Relaxed structures from a DFT study of P on Si's site at the quadruple Shockley stacking fault (4,4) on (0001) in SiC (P63mc); 4H polytype

They can include metastable forms, forms that only their symmetry keeps from distorting, and reference structures, such as a clean host or a free molecule. Many lattices were held, and may come from another functional. Learned potentials proposed many of the starting structures, and made any amorphous part.

A periodic cell with the fault and a point defect at one site (144 C, 1 P and 143 Si atoms, charge +1), relaxed in r2SCAN:
288
Lattice="9.2277 -5.3276 0 0 10.6552 0 0 0 30.1986" pbc="T T T"
Si 4.614 -2.664 0.007
Si 7.689 -2.664 0.007
Si 0 0 0.007
Si 3.076 0 0.007
Si 6.151 0 0.007
Si 1.538 2.664 0.007
Si 4.613 2.664 0.007
Si 7.69 2.664 0.007
Si 0 5.328 0.007
Si 3.076 5.328 0.007
Si 6.152 5.328 0.007
Si 1.538 7.991 0.007
C 4.614 -2.664 1.901
C 7.69 -2.664 1.901
C 0 0 1.901
C 3.076 0 1.901
C 6.152 0 1.901
C 1.538 2.664 1.901
C 4.614 2.664 1.901
C 7.69 2.664 1.901
C 0 5.328 1.901
C 3.076 5.328 1.901
C 6.152 5.328 1.901
C 1.538 7.992 1.901
Si 6.152 -3.552 2.523
Si 1.538 -0.888 2.523
Si 4.614 -0.888 2.523
Si 7.69 -0.888 2.523
Si 0 1.776 2.523
Si 3.076 1.776 2.523
Si 6.152 1.776 2.523
Si 1.538 4.44 2.523
Si 4.614 4.44 2.523
Si 7.69 4.44 2.523
Si 0 7.104 2.523
Si 3.076 7.104 2.523
C 6.152 -3.551 4.413
C 1.538 -0.888 4.413
C 4.614 -0.888 4.413
C 7.69 -0.887 4.413
C 0 1.776 4.413
C 3.076 1.776 4.413
C 6.152 1.776 4.413
C 1.538 4.44 4.413
C 4.614 4.44 4.413
C 7.69 4.44 4.413
C 0 7.104 4.413
C 3.076 7.104 4.413
Si 7.69 -4.439 5.04
Si 3.076 -1.776 5.04
Si 6.152 -1.776 5.04
Si 1.538 0.888 5.04
Si 4.614 0.888 5.04
Si 7.69 0.888 5.04
Si 0 3.552 5.04
Si 3.076 3.552 5.04
Si 6.152 3.552 5.04
Si 1.538 6.216 5.04
Si 4.614 6.216 5.04
Si 0 8.88 5.04
C 7.69 -4.439 6.938
C 3.076 -1.776 6.939
C 6.152 -1.775 6.937
C 1.538 0.888 6.938
C 4.615 0.888 6.938
C 7.69 0.888 6.938
C 0 3.553 6.938
C 3.076 3.552 6.938
C 6.153 3.553 6.939
C 1.538 6.216 6.938
C 4.614 6.216 6.938
C 0 8.88 6.937
Si 6.152 -3.551 7.556
Si 1.538 -0.888 7.556
Si 4.615 -0.888 7.556
Si 7.689 -0.887 7.557
Si 0 1.776 7.556
Si 3.076 1.776 7.554
Si 6.153 1.776 7.556
Si 1.538 4.441 7.556
Si 4.615 4.441 7.556
Si 7.691 4.441 7.557
Si 0 7.104 7.556
Si 3.076 7.103 7.557
C 6.152 -3.551 9.449
C 3.076 1.776 9.449
C 0.001 7.104 9.45
C 1.539 -0.889 9.451
C 4.614 -0.888 9.451
C 7.688 -0.886 9.453
C 0 1.777 9.45
C 6.153 1.777 9.451
C 1.538 4.44 9.45
C 4.615 4.44 9.451
C 7.693 4.441 9.453
C 3.077 7.101 9.453
Si 7.689 -2.663 10.07
Si 0.004 0.002 10.072
Si 3.076 -0.001 10.064
Si 6.149 0.002 10.072
Si 9.227 0.001 10.07
Si 1.537 2.665 10.064
Si 4.616 2.665 10.064
Si 7.692 2.665 10.07
Si 3.076 5.324 10.072
Si 6.154 5.329 10.07
Si 1.539 7.99 10.07
Si 4.614 7.99 10.07
C 7.688 -2.662 11.965
C 0.008 0.004 11.976
C 3.077 -0.002 11.963
C 6.145 0.004 11.976
C 9.225 0.001 11.965
C 1.537 2.665 11.962
C 4.617 2.665 11.963
C 7.693 2.666 11.965
C 3.077 5.319 11.976
C 6.155 5.329 11.965
C 1.539 7.988 11.965
C 4.614 7.988 11.965
Si 7.692 -4.436 12.586
Si 6.148 -1.776 12.586
Si 9.223 -1.773 12.583
Si 1.549 0.894 12.571
Si 4.604 0.894 12.572
Si 7.689 0.891 12.586
Si 3.077 3.54 12.571
Si 6.158 3.555 12.583
Si 1.536 6.212 12.586
Si 4.617 6.212 12.586
Si 0.005 8.879 12.586
Si 3.076 8.874 12.583
C 7.703 -4.437 14.476
C 6.143 -1.767 14.476
C 9.224 -1.774 14.475
C 1.592 0.918 14.497
C 4.561 0.918 14.497
C 7.678 0.891 14.476
C 3.077 3.49 14.496
C 6.157 3.554 14.475
C 1.542 6.202 14.476
C 4.611 6.203 14.476
C 0.01 8.888 14.476
C 3.077 8.874 14.475
Si 6.153 -3.552 15.112
Si 9.224 -3.535 15.119
Si 4.602 -0.901 15.119
Si 7.684 -0.885 15.112
P 3.077 1.775 15.106
Si 6.157 1.793 15.119
Si 1.522 4.434 15.119
Si 4.632 4.435 15.119
Si 7.697 4.443 15.112
Si 0.001 7.103 15.112
Si 3.077 7.095 15.113
Si 1.551 9.754 15.119
C 3.077 1.775 16.935
C 6.153 -3.552 16.999
C 4.613 -0.891 17.001
C 7.69 -0.888 17
C -0.001 1.778 17.001
C 6.154 1.778 17.001
C 1.536 4.439 17.001
C 4.618 4.439 17.001
C 7.691 4.439 17
C 0.001 7.103 16.999
C 3.077 7.102 17.001
C 1.54 9.764 17.001
Si 6.155 -1.779 17.633
Si 9.225 -1.774 17.637
Si 1.524 0.879 17.622
Si 4.629 0.879 17.622
Si 7.694 0.887 17.633
Si 9.226 3.548 17.633
Si 3.077 3.568 17.622
Si 6.156 3.553 17.636
Si 1.538 6.218 17.633
Si 4.616 6.218 17.633
Si 7.687 6.214 17.632
Si 3.077 8.874 17.637
C 7.691 -4.44 19.511
C 6.151 -1.777 19.511
C 1.545 0.891 19.498
C 4.608 0.891 19.499
C 7.69 0.888 19.511
C 3.076 3.543 19.499
C -0.001 3.552 19.513
C 6.153 3.551 19.513
C 1.538 6.214 19.511
C 4.615 6.214 19.511
C 0.002 8.878 19.511
C 3.077 8.877 19.513
Si 7.689 -2.664 20.146
Si 0.001 -0.001 20.14
Si 3.077 -0.002 20.142
Si 6.152 0 20.141
Si 1.537 2.664 20.142
Si 4.616 2.664 20.142
Si 7.691 2.663 20.146
Si 0 5.328 20.146
Si 3.076 5.326 20.14
Si 6.153 5.327 20.146
Si 1.538 7.99 20.146
Si 4.615 7.99 20.146
C 7.689 -2.664 22.026
C 0.003 0.001 22.021
C 3.076 0 22.022
C 6.149 0.001 22.021
C 1.539 2.663 22.022
C 4.614 2.663 22.022
C 7.691 2.663 22.026
C 0 5.327 22.026
C 3.076 5.324 22.021
C 6.153 5.327 22.026
C 1.538 7.99 22.025
C 4.614 7.99 22.026
Si 6.152 -3.553 22.658
Si 1.539 -0.889 22.655
Si 4.613 -0.889 22.656
Si 7.689 -0.888 22.656
Si 0 1.776 22.656
Si 3.076 1.775 22.655
Si 6.152 1.776 22.656
Si 1.538 4.438 22.655
Si 4.614 4.439 22.656
Si 7.691 4.44 22.656
Si 0 7.103 22.658
Si 3.076 7.101 22.656
C 6.152 -3.553 24.539
C 1.538 -0.888 24.537
C 4.613 -0.888 24.537
C 7.689 -0.888 24.537
C 0 1.775 24.537
C 3.076 1.775 24.537
C 6.151 1.775 24.537
C 1.538 4.439 24.537
C 4.614 4.439 24.537
C 7.691 4.44 24.537
C 0 7.103 24.539
C 3.076 7.102 24.537
Si 7.69 -4.44 25.173
Si 6.151 -1.777 25.173
Si 1.538 0.887 25.172
Si 4.614 0.887 25.173
Si 7.689 0.888 25.173
Si 0 3.551 25.172
Si 3.076 3.551 25.172
Si 6.152 3.551 25.172
Si 1.538 6.215 25.173
Si 4.614 6.215 25.173
Si 0 8.879 25.173
Si 3.076 8.878 25.172
C 7.69 -4.44 27.062
C 3.076 -1.777 27.062
C 6.151 -1.776 27.062
C 1.538 0.888 27.062
C 4.613 0.888 27.062
C 7.689 0.888 27.062
C -0.001 3.551 27.062
C 3.075 3.551 27.062
C 6.152 3.551 27.062
C 1.537 6.215 27.062
C 4.613 6.215 27.062
C 0 8.879 27.062
Si 6.151 -3.552 27.689
Si 1.538 -0.888 27.689
Si 4.613 -0.888 27.689
Si 7.689 -0.888 27.689
Si 0 1.776 27.689
Si 3.075 1.775 27.689
Si 6.151 1.776 27.689
Si 1.537 4.439 27.689
Si 4.614 4.439 27.689
Si 7.69 4.439 27.689
Si -0.001 7.103 27.689
Si 3.075 7.103 27.689
C 6.151 -3.552 29.574
C 1.538 -0.888 29.574
C 4.613 -0.888 29.574
C 7.689 -0.888 29.574
C 0 1.776 29.574
C 3.075 1.776 29.574
C 6.152 1.776 29.574
C 1.538 4.439 29.574
C 4.614 4.44 29.574
C 7.689 4.44 29.574
C 0 7.103 29.574
C 3.076 7.103 29.574

A periodic cell with the fault and a point defect at one site (144 C, 1 P and 143 Si atoms, charge +1), relaxed in r2SCAN:
288
Lattice="9.2277 -5.3276 0 0 10.6552 0 0 0 30.1986" pbc="T T T"
Si 4.614 -2.664 0.007
Si 7.691 -2.664 0.008
Si 0.001 0 0.008
Si 3.077 0 0.008
Si 6.152 0 0.008
Si 1.539 2.663 0.008
Si 4.615 2.663 0.008
Si 7.69 2.663 0.007
Si 0.001 5.327 0.008
Si 3.077 5.327 0.008
Si 6.152 5.327 0.008
Si 1.539 7.991 0.008
C 4.614 -2.664 1.899
C 7.69 -2.664 1.9
C 0 0 1.899
C 3.076 0 1.899
C 6.152 0 1.899
C 1.539 2.664 1.899
C 4.614 2.664 1.9
C 7.69 2.664 1.899
C 0.001 5.327 1.899
C 3.076 5.327 1.899
C 6.152 5.327 1.899
C 1.538 7.991 1.9
Si 6.152 -3.552 2.524
Si 1.539 -0.888 2.524
Si 4.614 -0.888 2.524
Si 7.69 -0.888 2.524
Si 0.001 1.776 2.524
Si 3.076 1.776 2.524
Si 6.152 1.776 2.524
Si 1.538 4.439 2.524
Si 4.614 4.44 2.524
Si 7.69 4.439 2.524
Si 0 7.103 2.524
Si 3.077 7.103 2.524
C 6.152 -3.552 4.411
C 1.538 -0.888 4.412
C 4.614 -0.888 4.412
C 7.69 -0.888 4.411
C 0 1.776 4.411
C 3.076 1.776 4.412
C 6.152 1.776 4.411
C 1.538 4.44 4.412
C 4.614 4.44 4.411
C 7.69 4.44 4.411
C 0 7.103 4.412
C 3.076 7.103 4.411
Si 7.69 -4.44 5.041
Si 3.076 -1.776 5.041
Si 6.152 -1.776 5.041
Si 1.538 0.888 5.041
Si 4.614 0.888 5.041
Si 7.69 0.888 5.041
Si 0 3.552 5.041
Si 3.076 3.552 5.041
Si 6.152 3.552 5.041
Si 1.538 6.215 5.041
Si 4.614 6.215 5.041
Si 0 8.879 5.041
C 7.69 -4.44 6.937
C 3.076 -1.776 6.937
C 6.152 -1.776 6.937
C 1.538 0.888 6.936
C 4.614 0.888 6.937
C 7.69 0.888 6.937
C 0 3.552 6.937
C 3.076 3.552 6.937
C 6.152 3.551 6.937
C 1.538 6.215 6.937
C 4.614 6.215 6.937
C 0 8.879 6.937
Si 6.152 -3.552 7.558
Si 1.538 -0.888 7.557
Si 4.614 -0.888 7.557
Si 7.69 -0.888 7.558
Si 0 1.776 7.557
Si 3.076 1.776 7.557
Si 6.152 1.776 7.558
Si 1.538 4.44 7.557
Si 4.614 4.44 7.558
Si 7.69 4.439 7.557
Si 0 7.103 7.558
Si 3.076 7.103 7.558
C 1.538 -0.889 9.449
C 4.615 -0.889 9.449
C 0 1.775 9.449
C 3.077 1.775 9.449
C 1.538 4.439 9.449
C 7.69 4.439 9.449
C 6.152 -3.552 9.45
C 7.69 -0.888 9.451
C 6.153 1.775 9.45
C 4.615 4.439 9.451
C 0 7.103 9.45
C 3.076 7.103 9.45
Si 4.614 -2.664 10.071
Si 7.69 -2.664 10.071
Si 0 -0.001 10.068
Si 3.077 -0.001 10.069
Si 6.152 0 10.072
Si 1.539 2.664 10.068
Si 4.615 2.663 10.07
Si 7.691 2.663 10.071
Si 0 5.327 10.072
Si 3.077 5.326 10.071
Si 6.153 5.327 10.072
Si 1.538 7.991 10.07
C 4.613 -2.664 11.967
C 7.69 -2.665 11.966
C 3.077 -0.001 11.964
C 6.152 -0.001 11.967
C 1.538 2.663 11.963
C 4.614 2.663 11.966
C 7.691 2.663 11.967
C 0 5.326 11.967
C 3.077 5.326 11.967
C 6.153 5.327 11.967
C 1.538 7.991 11.966
C 0 10.654 11.963
Si 7.691 -4.44 12.584
Si 3.075 -1.776 12.584
Si 6.152 -1.777 12.585
Si 1.538 0.887 12.572
Si 4.613 0.888 12.584
Si 7.69 0.887 12.586
Si 0 3.55 12.584
Si 3.077 3.55 12.584
Si 6.153 3.551 12.585
Si 1.539 6.214 12.585
Si 4.614 6.215 12.586
Si 0.002 8.879 12.584
C 7.694 -4.44 14.484
C 3.074 -1.774 14.485
C 6.152 -1.777 14.478
C 1.538 0.887 14.468
C 4.611 0.887 14.484
C 7.69 0.887 14.481
C 0.002 3.547 14.484
C 3.075 3.547 14.484
C 6.152 3.55 14.478
C 1.538 6.214 14.478
C 4.614 6.214 14.481
C 0.003 8.881 14.484
Si 6.153 -3.552 15.104
Si 1.538 -0.879 15.091
Si 4.617 -0.891 15.105
Si 7.69 -0.89 15.104
Si 0.009 1.77 15.09
Si 3.068 1.77 15.09
Si 6.151 1.775 15.104
Si 1.538 4.441 15.105
Si 4.614 4.437 15.104
Si 7.688 4.437 15.105
Si 0.002 7.103 15.104
Si 3.075 7.103 15.104
C 6.165 -3.555 17
C 4.619 -0.892 17.002
C 7.699 -0.9 17
C 1.538 -0.826 17.022
C 0.055 1.743 17.022
C 3.022 1.743 17.022
C 6.14 1.772 17
C 1.538 4.443 17.001
C 4.606 4.428 17
C 7.686 4.436 17.001
C 0.005 7.114 17
C 3.072 7.114 17
Si 3.092 -1.774 17.637
Si 6.158 -1.781 17.63
P 1.538 0.887 17.628
Si 4.619 0.871 17.637
Si 7.691 0.886 17.628
Si 6.146 3.547 17.63
Si 0.012 3.562 17.637
Si 3.065 3.562 17.637
Si 9.212 3.554 17.637
Si 1.539 6.221 17.631
Si 4.614 6.214 17.628
Si 7.685 6.198 17.637
C 1.538 0.887 19.446
C 6.153 -1.778 19.512
C 4.615 0.887 19.512
C 7.69 0.886 19.51
C 6.151 3.55 19.512
C -0.001 3.551 19.512
C 3.077 3.551 19.512
C 1.538 6.215 19.512
C 4.614 6.214 19.51
C 7.689 6.214 19.512
C 0 8.877 19.512
C 3.076 8.877 19.512
Si 7.688 -2.664 20.147
Si 3.091 -0.01 20.137
Si 6.156 -0.003 20.146
Si 1.538 2.68 20.137
Si 4.617 2.664 20.147
Si 7.687 2.66 20.146
Si 0 5.331 20.146
Si 3.077 5.331 20.146
Si 6.148 5.324 20.146
Si 9.213 5.318 20.137
Si 1.538 7.987 20.147
Si 4.618 7.987 20.146
C 7.69 -2.665 22.025
C 0.007 0.003 22.013
C 3.069 0.003 22.013
C 6.152 -0.001 22.024
C 1.538 2.655 22.013
C 4.615 2.663 22.025
C 7.691 2.662 22.024
C 0 5.326 22.024
C 3.077 5.325 22.024
C 6.153 5.327 22.024
C 1.538 7.99 22.025
C 4.613 7.99 22.024
Si 9.227 -3.552 22.655
Si 4.614 -0.889 22.653
Si 7.69 -0.889 22.658
Si 3.078 1.775 22.655
Si 6.153 1.775 22.658
Si 1.538 4.438 22.653
Si 4.615 4.439 22.658
Si 7.691 4.439 22.653
Si 0.001 7.101 22.658
Si 3.076 7.101 22.658
Si 6.152 7.102 22.658
Si 1.538 9.764 22.655
C 6.152 -3.553 24.537
C 1.538 -0.888 24.534
C 4.612 -0.888 24.534
C 7.69 -0.889 24.537
C 0.001 1.774 24.534
C 3.076 1.774 24.534
C 6.153 1.775 24.537
C 1.538 4.435 24.534
C 4.615 4.439 24.537
C 7.693 4.44 24.534
C 0.001 7.102 24.537
C 3.076 7.102 24.537
Si 7.69 -4.44 25.173
Si 6.151 -1.776 25.172
Si 1.538 0.887 25.173
Si 4.614 0.887 25.173
Si 7.69 0.887 25.174
Si 0 3.55 25.173
Si 3.077 3.55 25.173
Si 6.153 3.551 25.172
Si 1.539 6.213 25.172
Si 4.614 6.214 25.174
Si 0.001 8.878 25.173
Si 3.076 8.878 25.173
C 7.691 -4.44 27.06
C 3.076 -1.777 27.06
C 6.152 -1.776 27.06
C 1.539 0.887 27.06
C 4.614 0.887 27.06
C 7.69 0.887 27.061
C 0.001 3.551 27.06
C 3.077 3.551 27.06
C 6.153 3.551 27.06
C 1.539 6.214 27.06
C 4.614 6.215 27.061
C 0.001 8.879 27.06
Si 6.152 -3.552 27.689
Si 1.539 -0.889 27.69
Si 4.614 -0.889 27.689
Si 7.69 -0.889 27.689
Si 0.001 1.775 27.69
Si 3.076 1.775 27.689
Si 6.152 1.775 27.689
Si 1.539 4.438 27.689
Si 4.615 4.439 27.689
Si 7.691 4.439 27.689
Si 0.001 7.102 27.689
Si 3.076 7.102 27.689
C 6.153 -3.552 29.573
C 1.539 -0.888 29.573
C 4.614 -0.888 29.573
C 7.69 -0.889 29.573
C 0.001 1.775 29.573
C 3.077 1.775 29.573
C 6.152 1.776 29.573
C 1.539 4.439 29.573
C 4.615 4.439 29.573
C 7.691 4.439 29.573
C 0.001 7.103 29.573
C 3.076 7.103 29.572

A periodic cell with the fault and a point defect at one site (144 C, 1 P and 143 Si atoms, charge +1), relaxed in r2SCAN:
288
Lattice="9.2277 -5.3276 0 0 10.6552 0 0 0 30.1986" pbc="T T T"
Si 4.614 -2.663 0.006
Si 7.69 -2.663 0.006
Si 0 0 0.006
Si 3.076 0 0.006
Si 6.152 0 0.006
Si 1.538 2.664 0.006
Si 4.614 2.664 0.006
Si 7.69 2.664 0.006
Si 0 5.328 0.006
Si 3.076 5.328 0.006
Si 6.152 5.328 0.006
Si 1.538 7.992 0.006
C 4.614 -2.663 1.902
C 7.689 -2.663 1.902
C 0 0.001 1.902
C 3.076 0.001 1.902
C 6.152 0.001 1.902
C 1.538 2.664 1.902
C 4.614 2.665 1.902
C 7.69 2.665 1.902
C 0 5.328 1.902
C 3.076 5.328 1.902
C 6.152 5.328 1.902
C 1.538 7.992 1.902
Si 6.152 -3.551 2.522
Si 1.538 -0.887 2.522
Si 4.614 -0.887 2.522
Si 7.689 -0.887 2.522
Si 0 1.777 2.522
Si 3.076 1.777 2.522
Si 6.152 1.777 2.522
Si 1.538 4.44 2.522
Si 4.614 4.44 2.522
Si 7.69 4.44 2.522
Si 0 7.104 2.522
Si 3.076 7.104 2.522
C 6.151 -3.551 4.414
C 1.537 -0.888 4.413
C 4.613 -0.887 4.414
C 7.689 -0.888 4.414
C -0.001 1.777 4.414
C 3.076 1.776 4.413
C 6.151 1.777 4.414
C 1.537 4.44 4.414
C 4.614 4.44 4.414
C 7.69 4.44 4.414
C 0 7.103 4.414
C 3.075 7.103 4.414
Si 7.689 -4.439 5.039
Si 3.076 -1.776 5.039
Si 6.15 -1.775 5.04
Si 1.537 0.888 5.037
Si 4.614 0.888 5.039
Si 7.689 0.888 5.039
Si -0.001 3.553 5.039
Si 3.076 3.552 5.039
Si 6.153 3.553 5.04
Si 1.538 6.215 5.04
Si 4.613 6.216 5.039
Si -0.001 8.879 5.039
C 7.688 -4.439 6.939
C 6.149 -1.774 6.941
C 9.226 -1.775 6.939
C 1.537 0.888 6.937
C 4.614 0.889 6.939
C 7.689 0.888 6.938
C 3.076 3.552 6.939
C 6.154 3.553 6.941
C 1.537 6.213 6.941
C 4.613 6.216 6.938
C 0 8.878 6.938
C 3.075 8.879 6.938
Si 9.226 -3.551 7.55
Si 3.077 1.777 7.55
Si 1.537 9.766 7.55
Si 6.149 -3.551 7.556
Si 4.61 -0.886 7.558
Si 7.687 -0.887 7.556
Si 6.153 1.777 7.556
Si 1.537 4.436 7.558
Si 4.615 4.441 7.556
Si 7.693 4.442 7.558
Si -0.001 7.101 7.556
Si 3.075 7.102 7.556
C 9.225 -3.551 9.448
C 6.149 -3.55 9.45
C 7.686 -0.887 9.45
C 3.077 1.777 9.448
C 6.154 1.778 9.45
C 4.616 4.44 9.45
C 0 7.1 9.45
C 3.075 7.1 9.45
C 1.537 9.765 9.448
C 4.606 -0.884 9.461
C 1.537 4.431 9.461
C 7.697 4.444 9.461
Si 7.684 -2.661 10.069
Si 0.01 0.006 10.058
Si 3.065 0.006 10.058
Si 6.149 0.003 10.072
Si 9.225 -0.004 10.072
Si 1.537 2.651 10.058
Si 4.619 2.666 10.069
Si 7.693 2.663 10.072
Si 3.078 5.324 10.072
Si 6.153 5.331 10.072
Si 1.537 7.985 10.069
Si 4.609 7.991 10.072
C 4.605 -2.656 11.963
C 7.685 -2.662 11.962
C 0.053 0.03 11.985
C 3.022 0.03 11.984
C 6.139 0.002 11.962
C 1.537 2.602 11.985
C 4.618 2.666 11.961
C 7.698 2.672 11.962
C 0.003 5.315 11.963
C 3.072 5.315 11.963
C 6.163 5.33 11.962
C 1.537 7.986 11.961
Si 7.684 -4.424 12.601
Si 6.145 -1.773 12.593
Si 9.211 -1.781 12.601
P 1.538 0.887 12.591
Si 4.618 0.903 12.6
Si 7.689 0.887 12.593
Si 3.092 3.547 12.6
Si 6.158 3.555 12.593
Si 1.537 6.207 12.593
Si 4.613 6.215 12.593
Si 0.011 8.867 12.6
Si 3.064 8.866 12.6
C 1.538 0.887 14.41
C 6.151 -1.776 14.475
C 9.227 -1.776 14.476
C 4.615 0.887 14.475
C 7.69 0.887 14.475
C 3.076 3.552 14.475
C 6.152 3.551 14.475
C 9.227 3.55 14.475
C 1.538 6.214 14.475
C 4.614 6.214 14.475
C 7.688 6.215 14.475
C 3.076 8.877 14.475
Si 9.213 -3.544 15.105
Si 4.616 -0.89 15.114
Si 7.686 -0.886 15.114
Si 3.09 1.783 15.105
Si 6.155 1.777 15.114
Si 1.537 4.442 15.114
Si 4.617 4.441 15.114
Si 7.687 4.437 15.114
Si 0 7.098 15.114
Si 3.076 7.098 15.114
Si 6.148 7.105 15.114
Si 1.538 9.75 15.105
C 6.152 -3.553 16.999
C 1.538 -0.882 16.986
C 4.615 -0.89 16.997
C 7.69 -0.889 16.999
C 0.006 1.771 16.987
C 3.07 1.771 16.987
C 6.151 1.775 16.998
C 1.538 4.44 16.997
C 4.613 4.438 16.999
C 7.689 4.438 16.997
C 0 7.103 16.999
C 3.076 7.103 16.999
Si 3.077 -1.776 17.627
Si 6.153 -1.777 17.631
Si 1.538 0.887 17.629
Si 4.614 0.885 17.627
Si 7.69 0.887 17.631
Si 0.001 3.552 17.627
Si 3.074 3.552 17.627
Si 6.151 3.55 17.631
Si 9.226 3.552 17.627
Si 1.538 6.215 17.631
Si 4.614 6.214 17.631
Si 7.69 6.213 17.627
C 7.692 -4.44 19.507
C 3.075 -1.776 19.507
C 6.152 -1.777 19.51
C 1.538 0.887 19.507
C 4.613 0.888 19.507
C 7.69 0.887 19.51
C 0 3.549 19.507
C 3.076 3.549 19.507
C 6.153 3.551 19.51
C 1.538 6.214 19.51
C 4.614 6.215 19.511
C 0.002 8.879 19.507
Si 4.614 -2.665 20.142
Si 7.69 -2.665 20.142
Si 0.001 -0.001 20.141
Si 3.076 -0.001 20.141
Si 6.152 -0.001 20.142
Si 1.538 2.663 20.141
Si 4.614 2.663 20.142
Si 7.691 2.663 20.142
Si 0 5.326 20.142
Si 3.076 5.326 20.142
Si 6.153 5.327 20.142
Si 1.538 7.99 20.142
C 4.614 -2.664 22.024
C 7.69 -2.665 22.024
C 0.001 -0.001 22.023
C 3.076 -0.001 22.023
C 6.152 -0.001 22.024
C 1.539 2.663 22.023
C 4.615 2.663 22.024
C 7.691 2.663 22.024
C 0.001 5.326 22.024
C 3.077 5.326 22.024
C 6.153 5.327 22.024
C 1.539 7.991 22.024
Si 6.152 -3.552 22.654
Si 1.539 -0.889 22.654
Si 4.614 -0.889 22.654
Si 7.69 -0.889 22.654
Si 0.001 1.775 22.654
Si 3.077 1.775 22.654
Si 6.153 1.775 22.654
Si 1.539 4.439 22.654
Si 4.615 4.439 22.654
Si 7.691 4.439 22.654
Si 0.001 7.103 22.654
Si 3.076 7.103 22.654
C 6.152 -3.552 24.538
C 1.539 -0.888 24.538
C 4.614 -0.888 24.538
C 7.69 -0.888 24.538
C 0.001 1.775 24.538
C 3.077 1.776 24.538
C 6.153 1.776 24.538
C 1.539 4.439 24.538
C 4.615 4.439 24.538
C 7.69 4.439 24.538
C 0.001 7.103 24.538
C 3.076 7.103 24.538
Si 7.69 -4.44 25.171
Si 3.077 -1.776 25.171
Si 6.152 -1.776 25.171
Si 1.539 0.888 25.171
Si 4.614 0.888 25.171
Si 7.69 0.887 25.171
Si 0.001 3.551 25.171
Si 3.077 3.551 25.171
Si 6.153 3.551 25.171
Si 1.539 6.215 25.171
Si 4.614 6.215 25.171
Si 0.001 8.879 25.171
C 7.69 -4.44 27.063
C 3.076 -1.776 27.063
C 6.152 -1.776 27.063
C 1.538 0.888 27.063
C 4.614 0.888 27.063
C 7.69 0.888 27.063
C 0 3.552 27.063
C 3.076 3.552 27.063
C 6.152 3.552 27.063
C 1.538 6.216 27.063
C 4.614 6.216 27.063
C 0 8.879 27.063
Si 6.152 -3.552 27.688
Si 1.538 -0.888 27.688
Si 4.614 -0.888 27.688
Si 7.69 -0.888 27.688
Si 0 1.776 27.688
Si 3.076 1.776 27.688
Si 6.152 1.776 27.688
Si 1.538 4.44 27.688
Si 4.614 4.44 27.688
Si 7.69 4.44 27.688
Si 0 7.103 27.688
Si 3.076 7.103 27.688
C 6.152 -3.551 29.575
C 1.538 -0.888 29.575
C 4.614 -0.888 29.575
C 7.69 -0.888 29.575
C 0 1.776 29.575
C 3.076 1.776 29.575
C 6.152 1.776 29.575
C 1.538 4.44 29.575
C 4.614 4.44 29.575
C 7.69 4.44 29.576
C 0 7.104 29.575
C 3.076 7.104 29.576
